Relaxed crystal structures

Hf5Pb3B (P63/mcm), relaxed in r2SCAN:
{"group": "P6_3/mcm", "cell": {"a": 8.564, "c": 5.821}, "sites": [["Hf", "4d", "1/3", "2/3", 0], ["Hf", "6g", 0.2223, 0, 0.25], ["Pb", "6g", 0.601, 0, 0.25], ["B", "2b", 0, 0, 0]]}

Hf5Sn3B (P63/mcm), relaxed in r2SCAN:
{"group": "P6_3/mcm", "cell": {"a": 8.443, "c": 5.744}, "sites": [["Hf", "4d", "1/3", "2/3", 0], ["Hf", "6g", 0.2289, 0, 0.25], ["Sn", "6g", 0.6004, 0, 0.25], ["B", "2b", 0, 0, 0]]}
